Relaxed crystal structures

Pr2Pd21P6 (Fm-3m), relaxed in r2SCAN:
{"group": "Fm-3m", "cell": {"a": 12.179}, "sites": [["Pr", "8c", 0.25, 0.25, 0.25], ["Pd", "4a", 0, 0, 0], ["Pd", "32f", 0.3868, 0.3868, 0.3868], ["Pd", "48h", 0, 0.1722, 0.1722], ["P", "24e", 0.2596, 0, 0]]}

Pd21Pb2P6 (Fm-3m), relaxed in r2SCAN:
{"group": "Fm-3m", "cell": {"a": 12.111}, "sites": [["Pd", "4a", 0, 0, 0], ["Pd", "32f", 0.3846, 0.3846, 0.3846], ["Pd", "48h", 0, 0.1719, 0.1719], ["Pb", "8c", 0.25, 0.25, 0.25], ["P", "24e", 0.2612, 0, 0]]}

Ni21In2P6 (Fm-3m), relaxed in r2SCAN:
{"group": "Fm-3m", "cell": {"a": 10.999}, "sites": [["Ni", "4a", 0, 0, 0], ["Ni", "32f", 0.3849, 0.3849, 0.3849], ["Ni", "48h", 0, 0.1741, 0.1741], ["In", "8c", 0.25, 0.25, 0.25], ["P", "24e", 0.262, 0, 0]]}

Nd2Pd21As6 (Fm-3m), relaxed in r2SCAN:
{"group": "Fm-3m", "cell": {"a": 12.436}, "sites": [["Nd", "8c", 0.25, 0.25, 0.25], ["Pd", "4a", 0, 0, 0], ["Pd", "32f", 0.3847, 0.3847, 0.3847], ["Pd", "48h", 0, 0.1742, 0.1742], ["As", "24e", 0.2605, 0, 0]]}

Sc2Pd21P6 (Fm-3m), relaxed in r2SCAN:
{"group": "Fm-3m", "cell": {"a": 12.021}, "sites": [["Sc", "8c", 0.25, 0.25, 0.25], ["Pd", "4a", 0, 0, 0], ["Pd", "32f", 0.3824, 0.3824, 0.3824], ["Pd", "48h", 0, 0.1726, 0.1726], ["P", "24e", 0.2609, 0, 0]]}

Mg2Pd21P6 (Fm-3m), relaxed in r2SCAN:
{"group": "Fm-3m", "cell": {"a": 12.004}, "sites": [["Mg", "8c", 0.25, 0.25, 0.25], ["Pd", "4a", 0, 0, 0], ["Pd", "32f", 0.3829, 0.3829, 0.3829], ["Pd", "48h", 0, 0.1721, 0.1721], ["P", "24e", 0.2628, 0, 0]]}

Pd21Pb2P6 (Fm-3m), relaxed in OFR2:
{"group": "Fm-3m", "cell": {"a": 12.054}, "sites": [["Pd", "4a", 0, 0, 0], ["Pd", "32f", 0.3843, 0.3843, 0.3843], ["Pd", "48h", 0, 0.172, 0.172], ["Pb", "8c", 0.25, 0.25, 0.25], ["P", "24e", 0.2614, 0, 0]]}
